Relaxed structures from a DFT study of the intrinsic stacking fault on (111) in a random zinc-blende Ga0.5Al0.5Sb alloy

They can include metastable forms and reference structures, such as a clean host or a free molecule. Learned potentials proposed many of the starting structures, and made any amorphous part.

The alloy (36 Al, 36 Ga and 72 Sb atoms), relaxed in r2SCAN:
144
Lattice="13.0602 -7.5403 0 0 15.0807 0 0 -2.5135 21.3611" pbc="T T T"
Ga 10.88 -6.283 0.447
Ga 4.362 -2.502 0.433
Ga 8.7 -2.513 0.44
Al 13.049 -2.52 0.444
Ga 6.529 1.248 0.432
Ga 2.177 1.252 0.438
Al 10.88 1.255 0.446
Al 4.358 5.023 0.435
Ga 8.706 5.029 0.445
Al 13.059 5.033 0.443
Al 2.177 8.804 0.432
Al 6.538 8.797 0.444
Sb 10.877 -6.287 3.104
Sb 4.364 -2.504 3.096
Sb 8.71 -2.513 3.101
Sb 13.049 -2.509 3.113
Sb 6.532 1.249 3.094
Sb 2.174 1.259 3.097
Sb 10.891 1.25 3.117
Sb 4.363 5.041 3.106
Sb 8.706 5.031 3.104
Sb 13.051 5.02 3.112
Sb 2.172 8.809 3.104
Sb 6.536 8.801 3.116
Ga 8.712 -5.024 3.989
Al 13.055 -5.027 3.997
Al 2.174 -1.259 3.993
Ga 6.54 -1.257 3.983
Ga 10.878 -1.258 4.002
Al 4.354 2.517 3.987
Al 8.709 2.508 3.995
Ga 13.059 2.51 4
Al 2.171 6.29 3.999
Ga 6.54 6.291 3.989
Ga 10.878 6.285 3.988
Al 4.353 10.063 3.997
Sb 8.721 -5.018 6.648
Sb 6.539 -1.251 6.647
Sb 6.531 6.285 6.647
Sb 10.891 6.282 6.65
Sb 2.17 -1.267 6.665
Sb 10.887 -1.261 6.661
Sb 0.003 2.505 6.671
Sb 4.336 2.518 6.659
Sb 8.704 2.504 6.665
Sb 2.165 6.276 6.669
Sb 0.008 10.038 6.657
Sb 4.345 10.063 6.666
Al 6.536 -3.767 7.543
Ga 10.894 -3.769 7.542
Ga 0 -0.007 7.547
Al 4.351 0 7.544
Ga 8.715 -0.007 7.542
Al 6.52 3.77 7.548
Al 10.892 3.763 7.546
Al 4.348 7.541 7.549
Al 8.712 7.546 7.536
Ga 13.058 -0.007 7.551
Ga 2.166 3.772 7.558
Ga 2.165 11.305 7.551
Sb 6.535 -3.778 10.215
Sb 10.898 -3.769 10.201
Sb -0.001 -0.016 10.207
Sb 4.359 -0.005 10.211
Sb 8.714 0.005 10.202
Sb 2.177 3.778 10.216
Sb 6.517 3.783 10.218
Sb 10.889 3.77 10.218
Sb 0.003 7.541 10.212
Sb 4.351 7.546 10.221
Sb 8.699 7.55 10.21
Sb 2.169 11.301 10.21
Al 10.885 -6.285 11.105
Al 4.35 -2.521 11.109
Al 8.719 -2.515 11.102
Al 2.177 1.251 11.105
Al 6.531 1.263 11.107
Ga 10.89 1.256 11.092
Ga 0.002 5.032 11.096
Ga 4.344 5.041 11.108
Al 8.703 5.034 11.111
Ga 2.175 8.797 11.105
Ga 6.525 8.793 11.112
Ga 0.005 12.557 11.104
Sb 10.885 -6.286 13.793
Sb 4.351 -2.512 13.792
Sb 8.717 -2.525 13.784
Sb 13.05 -2.52 13.772
Sb 2.18 1.247 13.79
Sb 6.518 1.251 13.788
Sb 10.879 1.259 13.767
Sb 4.347 5.04 13.779
Sb 8.705 5.04 13.79
Sb 2.186 8.808 13.779
Sb 6.531 8.791 13.783
Sb 0.014 12.571 13.778
Al 6.532 -3.774 14.686
Ga 10.885 -3.777 14.684
Ga 0.004 -0.003 14.677
Ga 4.349 -0.008 14.693
Al 8.705 -0.008 14.68
Al 2.173 3.77 14.676
Al 6.522 3.774 14.683
Al 10.889 3.777 14.669
Al 0.002 7.544 14.67
Ga 4.356 7.547 14.677
Ga 8.704 7.548 14.685
Ga 2.183 11.315 14.683
Sb -0.001 0.002 17.346
Sb 6.53 -3.775 17.37
Sb 10.874 -3.758 17.355
Sb 4.365 -0.014 17.363
Sb 8.7 -0.01 17.363
Sb 2.187 3.776 17.359
Sb 6.516 3.757 17.368
Sb 10.882 3.77 17.351
Sb 4.358 7.542 17.354
Sb 8.686 7.545 17.354
Sb 0.012 7.555 17.356
Sb 2.191 11.309 17.355
Al 10.87 -6.282 18.239
Al 2.183 1.253 18.245
Al 0.003 5.036 18.242
Ga 4.356 5.034 18.248
Al 8.699 5.023 18.247
Ga 2.192 8.802 18.245
Al 0.003 12.568 18.246
Ga 4.361 -2.521 18.253
Ga 8.696 -2.518 18.257
Ga 6.531 1.244 18.257
Al 10.88 1.256 18.252
Ga 6.522 8.802 18.256
Sb 10.867 -6.29 20.914
Sb 4.351 -2.51 20.911
Sb 8.701 -2.522 20.915
Sb 13.058 -2.515 20.909
Sb 2.174 1.245 20.917
Sb 6.541 1.246 20.914
Sb 10.877 1.26 20.921
Sb 4.357 5.028 20.906
Sb 8.717 5.021 20.917
Sb 13.059 5.04 20.919
Sb 2.188 8.811 20.905
Sb 6.53 8.803 20.914

The alloy (36 Al, 36 Ga and 72 Sb atoms), relaxed in r2SCAN:
144
Lattice="13.0602 -7.5403 0 0 15.0807 0 2.1767 1.2567 21.3613" pbc="T T T"
Ga 8.7 -2.514 0.441
Al 13.049 -2.52 0.444
Ga 6.53 1.247 0.432
Ga 2.176 1.252 0.438
Al 10.88 1.255 0.447
Al 4.358 5.021 0.435
Ga 8.705 5.028 0.445
Al 13.058 5.034 0.442
Al 2.176 8.803 0.432
Al 6.538 8.796 0.445
Ga 10.88 8.797 0.446
Ga 4.363 12.578 0.433
Sb 8.708 -2.517 3.101
Sb 13.047 -2.512 3.113
Sb 6.53 1.246 3.094
Sb 10.89 1.247 3.117
Sb 2.171 1.255 3.096
Sb 4.361 5.037 3.106
Sb 8.704 5.028 3.105
Sb 13.049 5.017 3.112
Sb 2.169 8.806 3.104
Sb 6.534 8.798 3.116
Sb 10.875 8.791 3.103
Sb 4.363 12.573 3.096
Al 13.053 -5.029 3.997
Ga 6.539 -1.259 3.983
Ga 10.876 -1.26 4.001
Al 4.352 2.514 3.987
Al 8.707 2.505 3.995
Ga 13.058 2.509 4.001
Al 2.17 6.288 3.998
Ga 6.538 6.288 3.989
Ga 10.877 6.283 3.988
Al 4.351 10.059 3.997
Ga 8.711 10.055 3.989
Al 2.173 13.819 3.992
Sb 6.541 -1.246 6.647
Sb 6.533 6.289 6.647
Sb 10.894 6.286 6.65
Sb 8.723 10.066 6.649
Sb 13.065 -5.031 6.671
Sb 10.888 -1.257 6.66
Sb 4.337 2.521 6.659
Sb 8.706 2.506 6.664
Sb 13.071 2.502 6.658
Sb 2.168 6.28 6.669
Sb 4.346 10.066 6.667
Sb 2.173 13.817 6.665
Ga 10.896 -3.765 7.543
Al 4.353 0.003 7.545
Ga 8.716 -0.004 7.543
Ga 13.059 -0.005 7.548
Al 6.522 3.772 7.546
Al 10.893 3.765 7.545
Al 8.713 7.548 7.538
Ga 13.062 7.536 7.547
Al 6.538 11.317 7.541
Ga 2.167 3.776 7.557
Al 4.35 7.543 7.553
Ga 2.168 11.308 7.554
Sb 10.898 -3.766 10.203
Sb 4.36 -0.004 10.212
Sb 8.713 0.005 10.205
Sb 13.06 -0.003 10.208
Sb 2.176 3.78 10.215
Sb 6.516 3.781 10.215
Sb 10.885 3.766 10.216
Sb 4.35 7.543 10.226
Sb 8.698 7.547 10.211
Sb 13.06 7.525 10.206
Sb 2.171 11.3 10.213
Sb 6.536 11.304 10.212
Al 8.717 -2.515 11.105
Ga 13.063 -2.507 11.1
Al 2.179 1.255 11.103
Al 6.531 1.265 11.109
Ga 10.892 1.252 11.095
Ga 4.345 5.033 11.112
Al 8.699 5.029 11.111
Ga 13.06 5.015 11.096
Ga 2.168 8.791 11.102
Ga 6.524 8.799 11.109
Al 10.885 8.798 11.101
Al 4.356 12.56 11.112
Sb 8.71 -2.522 13.789
Sb 13.059 -2.516 13.779
Sb 10.888 1.244 13.769
Sb 2.192 1.259 13.788
Sb 6.53 1.259 13.792
Sb 4.354 5.019 13.784
Sb 8.692 5.023 13.791
Sb 13.059 5.031 13.77
Sb 2.163 8.793 13.775
Sb 6.526 8.812 13.78
Sb 10.885 8.808 13.784
Sb 4.366 12.575 13.795
Ga 10.885 -3.765 14.683
Ga 4.364 0.006 14.692
Al 8.71 -0.005 14.687
Ga 13.055 -0.007 14.671
Ga 2.178 3.771 14.67
Ga 6.522 3.763 14.69
Al 10.881 3.762 14.672
Al 4.35 7.542 14.672
Al 8.702 7.546 14.683
Al 13.066 7.547 14.675
Al 2.179 11.315 14.678
Ga 6.537 11.315 14.689
Sb 13.047 0.012 17.346
Sb 2.175 3.777 17.342
Sb 10.866 -3.768 17.353
Sb 4.37 -0.001 17.361
Sb 8.708 -0.002 17.371
Sb 6.538 3.758 17.362
Sb 10.876 3.759 17.358
Sb 4.363 7.547 17.356
Sb 8.695 7.528 17.367
Sb 13.059 7.539 17.355
Sb 2.188 11.325 17.362
Sb 6.538 11.31 17.362
Al 13.047 -2.509 18.238
Al 2.181 1.261 18.244
Al 4.358 5.026 18.245
Al 2.177 8.804 18.239
Al 10.877 8.793 18.249
Ga 4.371 12.572 18.247
Ga 8.703 -2.507 18.255
Ga 6.54 1.252 18.255
Ga 10.874 1.254 18.258
Ga 8.707 5.014 18.253
Al 13.054 5.024 18.253
Ga 6.533 8.801 18.25
Sb 8.708 -2.507 20.914
Sb 13.044 -2.519 20.914
Sb 10.878 1.248 20.916
Sb 2.175 1.271 20.918
Sb 6.528 1.26 20.912
Sb 4.351 5.016 20.918
Sb 8.718 5.016 20.912
Sb 13.053 5.031 20.921
Sb 2.173 8.795 20.907
Sb 6.534 8.797 20.907
Sb 10.893 8.792 20.918
Sb 4.365 12.581 20.907

The alloy (36 Al, 36 Ga and 72 Sb atoms), relaxed in r2SCAN:
144
Lattice="13.0602 -7.5403 0 0 15.0807 0 -2.1767 1.2567 21.3606" pbc="T T T"
Ga 4.363 -2.502 0.432
Ga 8.7 -2.514 0.44
Ga 6.529 1.248 0.432
Ga 2.177 1.252 0.439
Al 10.881 1.255 0.447
Al -0.011 5.02 0.444
Al 4.358 5.022 0.437
Ga 8.706 5.027 0.445
Al 2.178 8.803 0.433
Al 6.537 8.796 0.445
Ga 10.88 8.797 0.446
Al -0.002 12.574 0.443
Sb 4.367 -2.508 3.095
Sb 8.711 -2.516 3.101
Sb 6.535 1.246 3.094
Sb 10.894 1.247 3.117
Sb 2.175 1.256 3.097
Sb -0.009 5.028 3.112
Sb 4.365 5.037 3.108
Sb 8.708 5.027 3.105
Sb 2.174 8.806 3.105
Sb 6.538 8.797 3.116
Sb 10.878 8.79 3.103
Sb -0.008 12.557 3.113
Ga 8.714 -5.026 3.988
Ga 6.541 -1.259 3.983
Ga 10.879 -1.261 4.001
Al -0.005 2.511 3.997
Al 4.355 2.514 3.987
Al 8.711 2.505 3.996
Al 2.172 6.289 3.999
Ga 6.542 6.288 3.99
Ga 10.879 6.283 3.989
Ga 0 10.048 4.001
Al 4.354 10.06 3.997
Al 2.176 13.819 3.991
Sb 8.719 -5.014 6.648
Sb 6.536 -1.245 6.647
Sb 6.529 6.289 6.648
Sb 10.886 -1.257 6.66
Sb -0.001 2.509 6.671
Sb 4.334 2.521 6.659
Sb 8.703 2.507 6.666
Sb 2.163 6.28 6.67
Sb 10.888 6.285 6.651
Sb 0.006 10.041 6.658
Sb 4.343 10.066 6.666
Sb 2.169 13.818 6.663
Al 6.534 -3.763 7.541
Ga 10.891 -3.764 7.545
Al 4.349 0.003 7.546
Ga 8.714 -0.004 7.541
Al 6.518 3.772 7.548
Al 10.891 3.765 7.548
Al 8.71 7.55 7.538
Ga 2.163 11.309 7.55
Ga -0.002 15.075 7.545
Ga 2.163 3.775 7.554
Ga -0.005 7.536 7.552
Al 4.346 7.543 7.551
Sb 10.897 -3.765 10.205
Sb 4.357 -0.005 10.214
Sb 8.716 0.005 10.202
Sb 2.176 3.778 10.21
Sb 6.517 3.781 10.217
Sb 10.891 3.766 10.22
Sb 0.001 7.539 10.213
Sb 4.352 7.544 10.224
Sb 8.7 7.549 10.211
Sb 2.169 11.302 10.208
Sb 6.536 11.305 10.213
Sb -0.002 15.063 10.204
Al 10.889 -6.283 11.103
Al 8.716 -2.511 11.108
Al 2.172 1.254 11.103
Al 6.535 1.26 11.105
Ga 10.889 1.253 11.1
Ga 0.005 5.03 11.098
Ga 4.341 5.034 11.108
Al 8.704 5.031 11.108
Ga 2.172 8.797 11.1
Ga 6.526 8.799 11.109
Ga 0.006 12.558 11.106
Al 4.351 12.556 11.108
Sb 10.901 -6.278 13.788
Sb 8.709 -2.517 13.795
Sb 6.538 1.243 13.787
Sb 10.873 1.249 13.775
Sb 2.174 1.258 13.789
Sb 0.002 5.018 13.776
Sb 4.339 5.02 13.779
Sb 8.704 5.032 13.787
Sb 2.169 8.813 13.774
Sb 6.532 8.808 13.78
Sb 0.014 12.577 13.781
Sb 4.353 12.558 13.792
Ga 6.529 -3.768 14.682
Ga 10.89 -3.769 14.676
Ga 0.01 0.004 14.686
Al 4.353 -0.005 14.689
Ga 8.708 -0.008 14.686
Ga 2.17 3.764 14.681
Al 6.524 3.762 14.68
Al 10.89 3.773 14.674
Al -0.001 7.539 14.671
Al 4.345 7.545 14.671
Al 8.714 7.552 14.677
Ga 2.179 11.315 14.684
Sb 10.884 -3.764 17.346
Sb 0.016 -0.003 17.358
Sb 4.352 -0.003 17.371
Sb 8.696 0.014 17.356
Sb 2.186 3.758 17.355
Sb 6.519 3.762 17.364
Sb 10.897 3.784 17.36
Sb 0.011 7.545 17.355
Sb 4.341 7.527 17.36
Sb 8.704 7.543 17.357
Sb 2.181 11.31 17.359
Sb 6.51 11.312 17.353
Al 10.888 -6.28 18.245
Al 8.693 -2.511 18.238
Al 10.888 1.265 18.242
Al 0.008 5.024 18.246
Ga 2.18 8.8 18.247
Al 6.52 8.793 18.249
Ga 0.017 12.572 18.249
Ga 4.346 -2.509 18.254
Ga 2.184 1.253 18.253
Ga 6.518 1.254 18.258
Ga 4.35 5.016 18.255
Al 8.702 5.026 18.251
Sb 10.882 -6.27 20.919
Sb 4.354 -2.508 20.913
Sb 8.69 -2.52 20.913
Sb 6.524 1.248 20.916
Sb 2.174 1.262 20.91
Sb 10.881 1.255 20.909
Sb -0.002 5.016 20.918
Sb 4.363 5.017 20.913
Sb 8.7 5.031 20.92
Sb 2.181 8.797 20.905
Sb 6.538 8.791 20.918
Sb 0.011 12.581 20.908

The alloy (36 Al, 36 Ga and 72 Sb atoms), relaxed in r2SCAN:
144
Lattice="13.0602 -7.5403 0 0 15.0807 0 2.1767 1.2567 21.3608" pbc="T T T"
Al 13.049 -2.522 0.447
Ga 6.529 1.248 0.44
Ga 2.174 1.251 0.446
Al 10.88 1.252 0.447
Al 4.359 5.024 0.438
Al 13.057 5.034 0.445
Al 2.179 8.802 0.435
Al 6.539 8.799 0.444
Ga 4.361 12.578 0.438
Ga 8.698 -2.514 0.451
Ga 8.709 5.029 0.454
Ga 10.88 8.795 0.454
Sb 8.71 -2.515 3.109
Sb 13.049 -2.51 3.116
Sb 6.533 1.248 3.1
Sb 10.892 1.247 3.117
Sb 2.172 1.257 3.102
Sb 4.363 5.04 3.109
Sb 8.708 5.03 3.112
Sb 13.049 5.018 3.115
Sb 2.172 8.806 3.107
Sb 6.537 8.799 3.116
Sb 10.877 8.791 3.11
Sb 4.364 12.574 3.1
Al 13.054 -5.027 4.001
Ga 6.539 -1.259 3.988
Ga 10.878 -1.258 4.006
Al 4.353 2.516 3.989
Al 8.711 2.506 3.999
Ga 13.058 2.508 4.002
Al 2.171 6.289 4.003
Ga 6.54 6.29 3.992
Ga 10.879 6.283 3.996
Al 4.353 10.059 4
Ga 8.711 10.054 3.992
Al 2.173 13.819 3.995
Sb 13.06 -5.033 6.675
Sb 10.886 -1.258 6.664
Sb 6.536 -1.248 6.651
Sb 4.333 2.519 6.662
Sb 8.704 2.504 6.669
Sb 13.067 2.498 6.659
Sb 2.164 6.278 6.674
Sb 6.53 6.287 6.65
Sb 10.889 6.283 6.658
Sb 4.343 10.063 6.669
Sb 8.718 10.064 6.651
Sb 2.167 13.815 6.667
Ga 10.891 -3.766 7.544
Al 4.348 0.001 7.548
Ga 8.713 -0.006 7.546
Al 6.519 3.77 7.547
Al 8.71 7.548 7.542
Al 6.534 11.316 7.545
Ga 13.057 -0.006 7.556
Ga 2.163 3.773 7.562
Al 10.892 3.762 7.551
Al 4.348 7.541 7.555
Ga 13.059 7.535 7.551
Ga 2.164 11.306 7.552
Sb 10.899 -3.764 10.201
Sb 4.359 -0.003 10.217
Sb 8.716 0.008 10.207
Sb 13.066 0.002 10.217
Sb 2.177 3.781 10.219
Sb 6.52 3.783 10.216
Sb 10.893 3.767 10.224
Sb 4.357 7.544 10.23
Sb 13.06 7.526 10.211
Sb 8.699 7.55 10.217
Sb 2.17 11.301 10.21
Sb 6.537 11.305 10.218
Al 8.72 -2.512 11.102
Ga 13.061 -2.506 11.096
Al 2.176 1.255 11.103
Al 6.532 1.265 11.103
Ga 10.892 1.252 11.097
Ga 4.347 5.033 11.108
Al 8.706 5.031 11.105
Ga 13.067 5.019 11.102
Ga 2.178 8.796 11.101
Ga 6.527 8.801 11.113
Al 10.886 8.802 11.101
Al 4.35 12.558 11.105
Sb 8.711 -2.513 13.774
Sb 13.051 -2.516 13.759
Sb 10.882 1.243 13.758
Sb 2.173 1.254 13.777
Sb 6.522 1.256 13.774
Sb 4.354 5.015 13.765
Sb 8.71 5.027 13.771
Sb 13.068 5.034 13.762
Sb 2.189 8.8 13.76
Sb 6.534 8.809 13.771
Sb 10.881 8.81 13.773
Sb 4.346 12.565 13.776
Ga 13.058 -5.023 14.654
Al 6.527 -1.259 14.675
Ga 10.881 -1.263 14.659
Ga 4.349 2.508 14.661
Al 8.705 2.508 14.669
Al 13.062 2.511 14.652
Al 2.175 6.279 14.652
Al 6.532 6.286 14.666
Al 10.887 6.291 14.663
Ga 4.358 10.058 14.659
Ga 8.707 10.064 14.666
Ga 2.178 13.822 14.665
Sb 13.059 -5.028 17.326
Sb 10.87 -1.252 17.334
Sb 4.371 2.509 17.334
Sb 13.044 2.501 17.337
Sb 2.179 6.278 17.336
Sb 10.875 6.277 17.343
Sb 4.361 10.06 17.334
Sb 8.701 10.069 17.339
Sb 2.184 13.81 17.337
Sb 6.532 -1.251 17.357
Sb 8.705 2.513 17.355
Sb 6.545 6.292 17.351
Ga 8.703 -2.504 18.24
Al 13.051 -2.514 18.233
Ga 10.87 1.25 18.243
Al 2.185 1.255 18.226
Ga 6.535 1.256 18.247
Al 4.364 5.025 18.238
Al 13.055 5.018 18.237
Al 2.176 8.797 18.228
Ga 6.535 8.809 18.228
Al 10.88 8.797 18.232
Ga 4.365 12.568 18.235
Ga 8.71 5.022 18.25
Sb 8.708 -2.503 20.913
Sb 13.04 -2.522 20.92
Sb 10.875 1.245 20.915
Sb 2.174 1.27 20.915
Sb 6.526 1.262 20.916
Sb 4.352 5.014 20.921
Sb 8.722 5.019 20.92
Sb 13.052 5.029 20.919
Sb 2.176 8.794 20.908
Sb 6.536 8.799 20.901
Sb 10.895 8.791 20.916
Sb 4.362 12.58 20.908

The alloy (36 Al, 36 Ga and 72 Sb atoms), relaxed in r2SCAN:
144
Lattice="13.0602 -7.5403 0 0 15.0807 0 -2.1767 1.2567 21.3609" pbc="T T T"
Ga 4.361 -2.5 0.441
Ga 8.696 -2.513 0.445
Ga 6.526 1.249 0.441
Ga 2.177 1.251 0.444
Al 10.879 1.252 0.446
Al -0.011 5.017 0.449
Al 4.359 5.022 0.438
Al 2.178 8.8 0.435
Al 6.539 8.799 0.445
Al -0.004 12.574 0.445
Ga 8.707 5.03 0.453
Ga 10.88 8.796 0.455
Sb 4.364 -2.506 3.102
Sb 8.709 -2.515 3.105
Sb 6.531 1.248 3.1
Sb 10.891 1.247 3.117
Sb 2.174 1.257 3.101
Sb -0.011 5.03 3.117
Sb 4.363 5.039 3.109
Sb 8.707 5.03 3.111
Sb 2.172 8.805 3.107
Sb 6.537 8.8 3.117
Sb 10.876 8.791 3.11
Sb -0.011 12.558 3.115
Ga 8.712 -5.025 3.992
Ga 6.541 -1.258 3.989
Ga 10.878 -1.259 4.005
Al -0.005 2.512 4
Al 4.353 2.516 3.991
Al 8.71 2.505 3.998
Al 2.171 6.289 4.004
Ga 6.54 6.291 3.992
Ga 10.879 6.283 3.995
Ga -0.002 10.048 4.002
Al 4.353 10.06 4
Al 2.172 13.819 3.996
Sb 8.722 -5.016 6.651
Sb 10.888 -1.258 6.663
Sb 6.54 -1.248 6.653
Sb 0.004 2.507 6.673
Sb 4.337 2.519 6.663
Sb 8.708 2.504 6.668
Sb 2.168 6.277 6.674
Sb 6.534 6.287 6.65
Sb 10.893 6.283 6.657
Sb 0.01 10.038 6.659
Sb 4.347 10.063 6.669
Sb 2.171 13.815 6.668
Al 6.537 -3.765 7.546
Ga 10.895 -3.766 7.544
Al 4.351 0.001 7.549
Ga 8.716 -0.005 7.548
Al 6.522 3.771 7.548
Al 8.713 7.549 7.542
Ga 2.165 3.773 7.561
Al 10.895 3.762 7.551
Ga -0.001 7.534 7.555
Al 4.35 7.541 7.555
Ga 2.166 11.305 7.552
Ga 0.001 15.076 7.551
Sb 10.896 -3.763 10.202
Sb 4.354 -0.004 10.217
Sb 8.712 0.009 10.21
Sb 2.173 3.78 10.218
Sb 6.516 3.784 10.217
Sb 10.889 3.766 10.224
Sb 0 7.541 10.216
Sb 4.352 7.544 10.229
Sb 8.695 7.552 10.216
Sb 2.165 11.3 10.21
Sb 6.532 11.306 10.219
Sb -0.004 15.066 10.21
Al 10.884 -6.279 11.1
Al 8.717 -2.511 11.102
Al 2.173 1.255 11.104
Al 6.527 1.266 11.103
Ga 10.89 1.253 11.1
Ga 0 5.033 11.098
Ga 4.343 5.033 11.106
Al 8.704 5.033 11.106
Ga 2.174 8.795 11.1
Ga 6.522 8.801 11.113
Ga 0.003 12.559 11.1
Al 4.345 12.557 11.106
Sb 10.888 -6.273 13.773
Sb 8.709 -2.511 13.773
Sb 10.885 1.244 13.761
Sb 2.176 1.254 13.779
Sb 6.517 1.258 13.773
Sb -0.002 5.021 13.761
Sb 4.351 5.014 13.763
Sb 8.712 5.029 13.773
Sb 2.189 8.797 13.759
Sb 6.531 8.812 13.77
Sb 0.01 12.574 13.761
Sb 4.343 12.565 13.777
Ga 8.711 -5.02 14.654
Ga 2.176 -1.256 14.669
Al 6.522 -1.257 14.673
Ga 10.888 -1.267 14.651
Ga 0.003 2.515 14.661
Ga 4.345 2.511 14.668
Al 8.702 2.507 14.663
Al 2.18 6.281 14.659
Al 6.526 6.284 14.659
Al 10.893 6.289 14.666
Al 0.009 10.054 14.654
Ga 4.351 10.059 14.66
Sb 2.177 -1.253 17.343
Sb 10.887 -1.262 17.325
Sb 0.015 2.51 17.332
Sb 4.351 2.517 17.344
Sb 8.693 2.501 17.344
Sb 2.191 6.293 17.346
Sb 6.52 6.278 17.341
Sb 10.895 6.271 17.347
Sb 0.01 10.061 17.341
Sb 4.347 10.067 17.336
Sb 8.708 10.051 17.326
Sb 6.515 -1.251 17.352
Al 10.892 -6.285 18.232
Ga 4.343 -2.506 18.24
Al 8.701 -2.514 18.233
Ga 2.184 1.255 18.234
Ga 6.514 1.255 18.246
Al 10.885 1.254 18.229
Al 0.011 5.026 18.235
Ga 4.355 5.023 18.246
Al 8.701 5.02 18.24
Ga 2.184 8.808 18.233
Al 6.526 8.797 18.231
Ga 0.016 12.569 18.244
Sb 10.881 -6.269 20.919
Sb 4.35 -2.504 20.913
Sb 8.688 -2.522 20.919
Sb 6.518 1.249 20.917
Sb 2.174 1.261 20.909
Sb 10.881 1.251 20.908
Sb -0.002 5.014 20.919
Sb 4.368 5.018 20.918
Sb 8.697 5.03 20.921
Sb 2.183 8.797 20.904
Sb 6.541 8.792 20.915
Sb 0.011 12.58 20.913

The alloy (36 Al, 36 Ga and 72 Sb atoms), relaxed in r2SCAN:
144
Lattice="13.0602 -7.5403 0 0 15.0807 0 0 -2.5135 21.3609" pbc="T T T"
Ga 4.362 -2.501 0.442
Ga 8.698 -2.512 0.448
Al 13.05 -2.523 0.446
Ga 6.529 1.247 0.436
Ga 2.176 1.252 0.445
Al 10.88 1.251 0.447
Al 4.357 5.022 0.439
Al 13.055 5.03 0.445
Al 2.177 8.802 0.434
Al 6.539 8.8 0.444
Ga 10.88 -6.285 0.455
Ga 8.708 5.026 0.454
Sb 10.876 -6.29 3.11
Sb 4.364 -2.507 3.103
Sb 8.709 -2.514 3.108
Sb 13.05 -2.511 3.115
Sb 6.532 1.247 3.097
Sb 10.891 1.247 3.118
Sb 2.174 1.257 3.101
Sb 4.362 5.039 3.11
Sb 8.708 5.028 3.112
Sb 13.049 5.016 3.116
Sb 2.172 8.806 3.106
Sb 6.536 8.8 3.116
Ga 8.711 -5.025 3.992
Al 13.055 -5.027 4
Al 2.172 -1.261 3.995
Ga 6.54 -1.257 3.989
Ga 10.879 -1.258 4.004
Al 4.354 2.516 3.991
Al 8.71 2.505 3.999
Ga 13.059 2.508 4.003
Al 2.171 6.289 4.003
Ga 6.54 6.291 3.991
Ga 10.879 6.284 3.995
Al 4.352 10.059 4
Sb 6.532 6.291 6.649
Sb 8.72 -5.013 6.651
Sb 2.169 -1.262 6.667
Sb 10.887 -1.255 6.663
Sb 6.538 -1.244 6.653
Sb 0.002 2.511 6.674
Sb 4.336 2.522 6.663
Sb 8.705 2.507 6.669
Sb 2.166 6.281 6.674
Sb 10.891 6.286 6.657
Sb 0.008 10.041 6.66
Sb 4.345 10.066 6.67
Al 6.535 -3.762 7.545
Ga 10.894 -3.763 7.544
Al 4.349 0.003 7.549
Ga 8.715 -0.003 7.548
Al 6.521 3.773 7.548
Al 8.711 7.551 7.542
Ga 0 -0.003 7.551
Ga 13.058 -0.004 7.555
Ga 2.165 3.775 7.561
Al 10.893 3.765 7.551
Al 4.349 7.543 7.555
Ga 2.165 11.308 7.552
Sb 13.058 -7.558 10.211
Sb 6.535 -3.778 10.218
Sb 10.898 -3.766 10.201
Sb 4.356 -0.008 10.218
Sb 8.715 0.004 10.209
Sb 2.175 3.777 10.218
Sb 6.518 3.78 10.217
Sb 10.89 3.762 10.224
Sb 0.003 7.537 10.216
Sb 4.355 7.54 10.229
Sb 8.697 7.548 10.216
Sb 2.168 11.297 10.21
Al 10.884 -6.281 11.1
Al 4.348 -2.527 11.107
Al 8.719 -2.515 11.102
Ga 10.892 1.249 11.099
Al 2.174 1.252 11.105
Al 6.529 1.262 11.103
Ga 0.001 5.031 11.098
Ga 4.345 5.03 11.108
Al 8.704 5.029 11.106
Ga 2.177 8.793 11.099
Ga 6.525 8.798 11.112
Ga 0.004 12.556 11.101
Sb 10.882 -6.269 13.772
Sb 4.347 -2.517 13.778
Sb 8.709 -2.512 13.774
Sb 13.055 -2.517 13.761
Sb 10.884 1.243 13.76
Sb 2.176 1.255 13.779
Sb 6.518 1.255 13.773
Sb 4.353 5.017 13.765
Sb 8.709 5.03 13.773
Sb 2.19 8.799 13.758
Sb 6.533 8.813 13.77
Sb 0.009 12.572 13.761
Ga 8.706 -5.017 14.664
Ga 2.179 -1.258 14.662
Al 6.526 -1.259 14.677
Ga 10.883 -1.267 14.655
Ga -0.001 2.516 14.656
Ga 4.349 2.513 14.667
Al 8.702 2.507 14.661
Al 2.179 6.283 14.657
Al 6.526 6.29 14.664
Al 10.89 6.292 14.66
Al 0.007 10.05 14.654
Ga 4.355 10.057 14.662
Sb 8.693 -5.021 17.337
Sb 2.19 -1.265 17.334
Sb 10.871 -1.267 17.329
Sb 0.002 2.512 17.327
Sb 4.368 2.524 17.341
Sb 8.698 2.508 17.342
Sb 2.187 6.292 17.342
Sb 6.524 6.3 17.348
Sb 10.886 6.278 17.339
Sb 0.009 10.041 17.34
Sb 4.354 10.059 17.339
Sb 6.527 -1.255 17.359
Al 10.876 -6.283 18.233
Ga 4.358 -2.517 18.241
Ga 8.697 -2.517 18.239
Al 10.878 1.248 18.235
Al 2.187 1.255 18.228
Ga 6.531 1.255 18.248
Al 0.001 5.028 18.226
Ga 4.359 5.036 18.235
Al 8.702 5.026 18.241
Ga 2.192 8.801 18.24
Ga 6.522 8.812 18.24
Al 0.01 12.562 18.239
Sb 10.864 -6.291 20.92
Sb 4.349 -2.51 20.913
Sb 8.698 -2.524 20.912
Sb 13.058 -2.518 20.906
Sb 2.176 1.244 20.915
Sb 6.543 1.249 20.918
Sb 10.874 1.256 20.918
Sb 4.359 5.027 20.905
Sb 8.718 5.019 20.922
Sb 13.059 5.039 20.923
Sb 2.188 8.811 20.911
Sb 6.529 8.81 20.913
